Relaxed structures: Na2ZnBr4

Biaxial strain was applied to Na2ZnBr4 in the (001) plane. Positive strain is tensile. Indices refer to the conventional cell of the ordered crystal (Cmmm). The atoms and the rest of the lattice relaxed, so that the only stress is the imposed one.

Na2ZnBr4 (Cmmm), relaxed in HSE06 (VASP):
{"group": "Cmmm", "cell": {"a": 8.619, "b": 11.723, "c": 3.971}, "sites": [["Br", "4g", 0.2103, 0.5, 0], ["Br", "4j", 0, 0.2764, 0.5], ["Na", "4e", 0.25, 0.25, 0], ["Zn", "2c", 0, 0.5, 0.5]]}

Na2ZnBr4 (Cmmm), -1% biaxial strain in the (001) plane, relaxed in HSE06 (VASP):
{"group": "Cmmm", "cell": {"a": 8.534, "b": 11.606, "c": 3.994}, "sites": [["Br", "4g", 0.2124, 0.5, 0], ["Br", "4j", 0, 0.2754, 0.5], ["Na", "4e", 0.25, 0.25, 0], ["Zn", "2c", 0, 0.5, 0.5]]}

Na2ZnBr4 (Cmmm), -1% biaxial strain in the (001) plane, relaxed in PBEsol (VASP):
{"group": "Cmmm", "cell": {"a": 8.478, "b": 11.507, "c": 3.931}, "sites": [["Br", "4g", 0.212, 0.5, 0], ["Br", "4j", 0, 0.2746, 0.5], ["Na", "4e", 0.25, 0.25, 0], ["Zn", "2c", 0, 0.5, 0.5]]}

Na2ZnBr4 (Cmmm), -1% biaxial strain in the (001) plane, relaxed in r2SCAN (VASP):
{"group": "Cmmm", "cell": {"a": 8.404, "b": 11.5, "c": 3.963}, "sites": [["Br", "4g", 0.2161, 0.5, 0], ["Br", "4j", 0, 0.2729, 0.5], ["Na", "4e", 0.25, 0.25, 0], ["Zn", "2c", 0, 0.5, 0.5]]}

Na2ZnBr4 (Cmmm), +1% biaxial strain in the (001) plane, relaxed in HSE06 (VASP):
{"group": "Cmmm", "cell": {"a": 8.706, "b": 11.84, "c": 3.951}, "sites": [["Br", "4g", 0.2082, 0.5, 0], ["Br", "4j", 0, 0.2773, 0.5], ["Na", "4e", 0.25, 0.25, 0], ["Zn", "2c", 0, 0.5, 0.5]]}

Na2ZnBr4 (Cmmm), +1% biaxial strain in the (001) plane, relaxed in PBEsol (VASP):
{"group": "Cmmm", "cell": {"a": 8.65, "b": 11.739, "c": 3.889}, "sites": [["Br", "4g", 0.2081, 0.5, 0], ["Br", "4j", 0, 0.277, 0.5], ["Na", "4e", 0.25, 0.25, 0], ["Zn", "2c", 0, 0.5, 0.5]]}

Na2ZnBr4 (Cmmm), +1% biaxial strain in the (001) plane, relaxed in r2SCAN (VASP):
{"group": "Cmmm", "cell": {"a": 8.574, "b": 11.733, "c": 3.922}, "sites": [["Br", "4g", 0.212, 0.5, 0], ["Br", "4j", 0, 0.275, 0.5], ["Na", "4e", 0.25, 0.25, 0], ["Zn", "2c", 0, 0.5, 0.5]]}

Na2ZnBr4 (Cmmm), +2% biaxial strain in the (001) plane, relaxed in HSE06 (VASP):
{"group": "Cmmm", "cell": {"a": 8.793, "b": 11.957, "c": 3.931}, "sites": [["Br", "4g", 0.2062, 0.5, 0], ["Br", "4j", 0, 0.2783, 0.5], ["Na", "4e", 0.25, 0.25, 0], ["Zn", "2c", 0, 0.5, 0.5]]}

Na2ZnBr4 (Cmmm), +2% biaxial strain in the (001) plane, relaxed in PBEsol (VASP):
{"group": "Cmmm", "cell": {"a": 8.735, "b": 11.855, "c": 3.871}, "sites": [["Br", "4g", 0.2061, 0.5, 0], ["Br", "4j", 0, 0.2782, 0.5], ["Na", "4e", 0.25, 0.25, 0], ["Zn", "2c", 0, 0.5, 0.5]]}

Na2ZnBr4 (Cmmm), +2% biaxial strain in the (001) plane, relaxed in r2SCAN (VASP):
{"group": "Cmmm", "cell": {"a": 8.659, "b": 11.849, "c": 3.905}, "sites": [["Br", "4g", 0.2098, 0.5, 0], ["Br", "4j", 0, 0.276, 0.5], ["Na", "4e", 0.25, 0.25, 0], ["Zn", "2c", 0, 0.5, 0.5]]}

Na2ZnBr4 (Cmmm), +2% biaxial strain in the (001) plane, other dimensions held, relaxed in HSE06 (VASP):
{"group": "Cmmm", "cell": {"a": 8.793, "b": 11.957, "c": 3.971}, "sites": [["Br", "4g", 0.2058, 0.5, 0], ["Br", "4j", 0, 0.2792, 0.5], ["Na", "4e", 0.25, 0.25, 0], ["Zn", "2c", 0, 0.5, 0.5]]}

Na2ZnBr4 (Cmmm), +2% biaxial strain in the (001) plane, other dimensions held, relaxed in PBEsol (VASP):
{"group": "Cmmm", "cell": {"a": 8.735, "b": 11.855, "c": 3.909}, "sites": [["Br", "4g", 0.2056, 0.5, 0], ["Br", "4j", 0, 0.2789, 0.5], ["Na", "4e", 0.25, 0.25, 0], ["Zn", "2c", 0, 0.5, 0.5]]}

Na2ZnBr4 (Cmmm), +2% biaxial strain in the (001) plane, other dimensions held, relaxed in r2SCAN (VASP):
{"group": "Cmmm", "cell": {"a": 8.659, "b": 11.849, "c": 3.942}, "sites": [["Br", "4g", 0.2095, 0.5, 0], ["Br", "4j", 0, 0.2768, 0.5], ["Na", "4e", 0.25, 0.25, 0], ["Zn", "2c", 0, 0.5, 0.5]]}
